Relaxed point defects in Ti5N2 (C2/c)

Each is one defect in a periodic cell, named by the atoms that it adds and removes. Nearby atoms may have rearranged, and its site needn't be the most stable one. Unless it was free, the lattice is the bulk crystal's, which may come from another functional.

Sn in place of one Ti atom (N24SnTi59), relaxed in r2SCAN:
84
Lattice="5.2289 -7.4802 5.5707 5.2289 7.4802 5.5707 -13.2579 0 -0.0312" pbc="T T T"
Ti -10.679 -0.32 0.737
N -8.866 -1.284 1.09
N -2.48 1.325 1.054
Sn -0.35 0.172 1.389
N -5.092 -1.284 1.656
N -11.478 1.325 1.693
Ti -3.278 -0.32 2.01
Ti -9.74 2.189 2.049
Ti -5.958 0.309 2.638
Ti 0.701 -2.209 2.667
Ti 0.673 2.769 2.657
Ti -2.084 -2.815 2.904
Ti -8.669 -0.327 2.906
Ti -2.092 2.173 2.851
Ti 1.828 -4.658 3.516
Ti -4.804 -2.167 3.506
Ti 1.907 0.323 3.536
Ti -4.796 2.83 3.512
N -2.958 -1.215 3.841
N -9.592 -3.736 3.864
N -9.541 1.281 3.871
N -2.951 3.768 3.851
Ti -1.07 -5.34 4.146
Ti -1.041 4.601 4.144
Ti -7.688 -2.879 4.173
Ti -1.062 -0.339 4.165
Ti -7.659 2.14 4.171
N 0.862 -1.193 4.447
N -5.774 1.277 4.442
N -5.777 -3.712 4.466
N 0.863 3.744 4.453
Ti -3.933 -4.65 4.805
Ti 2.686 -2.176 4.821
Ti -3.939 0.328 4.792
Ti 2.701 2.822 4.833
Ti -3.925 5.313 4.811
Ti -0.039 -2.754 5.439
Ti -6.646 -0.306 5.423
Ti -6.644 4.665 5.414
Ti -0.06 7.153 5.411
Ti -6.637 -5.307 5.466
Ti -0.025 2.191 5.462
Ti -2.769 2.78 5.642
Ti -2.771 -7.171 5.679
Ti 3.855 -4.711 5.691
Ti -2.77 -2.164 5.651
Ti 3.861 0.295 5.704
Ti 3.828 5.271 5.681
Ti 1.011 -5.291 6.268
Ti -5.476 -2.805 6.297
Ti 1.147 -0.314 6.3
Ti -5.486 2.161 6.284
Ti 1.139 4.656 6.296
N -3.634 -3.731 6.634
N -3.649 1.209 6.635
N 2.98 -1.284 6.662
N 2.976 3.697 6.67
Ti -1.75 -4.58 6.944
Ti -1.75 0.351 6.944
Ti -1.75 5.321 6.944
Ti 4.879 -2.167 6.96
Ti 4.879 2.852 6.96
N 6.782 3.697 7.25
N 0.134 -3.731 7.254
N 6.778 -1.284 7.258
N 0.149 1.209 7.253
Ti 1.976 -2.805 7.591
Ti -4.647 -0.314 7.588
Ti 1.986 2.161 7.604
Ti -4.639 4.656 7.592
Ti -0.73 -2.164 8.236
Ti 5.897 0.295 8.215
Ti -0.731 2.78 8.245
Ti -3.461 -2.754 8.449
Ti -3.475 2.191 8.426
Ti 3.146 -0.306 8.465
Ti 7.071 -2.176 9.098
Ti 0.439 0.328 9.096
N -4.362 -1.193 9.441
N 2.274 1.277 9.446
Ti -2.438 -0.339 9.723
N -0.542 -1.215 10.047
N 6.041 1.281 10.017
Ti 7.851 0.323 10.383

Sn in place of one N atom (N23SnTi60), relaxed in r2SCAN:
84
Lattice="5.2289 -7.4802 5.5707 5.2289 7.4802 5.5707 -13.2579 0 -0.0312" pbc="T T T"
Ti -10.588 -0.51 0.679
N -8.821 -1.324 1.089
N -2.25 1.21 1.097
Sn -11.982 1.515 1.314
Ti -0.704 -0.093 1.459
N -5.095 -1.235 1.696
Ti -3.301 -0.282 2.082
Ti -9.586 2.156 2.127
Ti 0.718 -2.177 2.687
Ti -5.977 0.336 2.665
Ti -2.057 -2.753 2.899
Ti -8.712 -0.339 2.912
Ti -2.071 2.139 2.949
Ti 0.378 3.186 2.869
Ti -4.811 -2.113 3.548
Ti -4.784 2.803 3.512
Ti 1.849 -4.636 3.556
Ti 1.883 0.297 3.67
N -9.58 -3.696 3.879
N -2.972 -1.205 3.912
N -2.94 3.741 3.891
N 3.705 1.271 3.951
Ti -7.684 -2.846 4.106
Ti -1.036 -5.325 4.173
Ti -1.073 -0.384 4.209
Ti -7.66 2.16 4.189
Ti -1.112 4.717 4.277
N -5.777 -3.696 4.371
Ti -6.715 -5.431 4.496
N 0.857 -1.235 4.493
N -5.78 1.279 4.469
N 0.86 3.88 4.601
Ti -3.959 -4.671 4.776
Ti -3.943 0.342 4.821
Ti 2.704 2.854 4.819
Ti -3.929 5.265 4.788
Ti 2.72 -2.17 4.86
Ti -6.643 -0.33 5.42
Ti 0 2.193 5.438
Ti -6.63 4.633 5.434
Ti -0.017 -2.801 5.453
Ti -0.018 7.229 5.469
Ti -2.751 -7.205 5.645
Ti 3.833 5.245 5.624
Ti 3.976 -4.727 5.717
Ti -2.799 -2.206 5.698
Ti 3.854 0.321 5.734
Ti -2.769 2.765 5.683
Ti 1.175 -5.297 6.308
Ti -5.61 -2.929 6.306
Ti 1.156 -0.351 6.328
Ti -5.491 2.14 6.31
Ti 1.167 4.708 6.374
N -3.68 -3.788 6.601
N 2.983 -1.286 6.693
N -3.641 1.189 6.664
N 2.984 3.716 6.679
Ti -1.717 -4.627 6.942
Ti 4.887 -2.039 7.009
Ti -1.721 0.402 7.01
Ti 4.879 2.857 6.993
Ti -1.734 5.391 6.95
N 0.181 -3.776 7.25
N 6.791 -1.264 7.247
N 0.211 1.229 7.214
N 6.777 3.69 7.268
Ti 2.043 -2.855 7.616
Ti -4.639 -0.371 7.554
Ti 2.048 2.149 7.587
Ti -4.634 4.622 7.583
Ti -0.637 2.929 7.985
Ti -0.723 -2.203 8.197
Ti 5.922 0.353 8.23
Ti -3.494 -2.825 8.428
Ti -3.51 2.237 8.427
Ti 3.166 -0.298 8.48
Ti 0.464 0.307 9.046
Ti 7.031 -2.093 9.11
N -4.375 -1.223 9.395
N 2.296 1.292 9.437
Ti -2.45 -0.493 9.781
N -0.528 -1.261 9.993
N 6.096 1.306 10.044
Ti 7.922 0.317 10.391
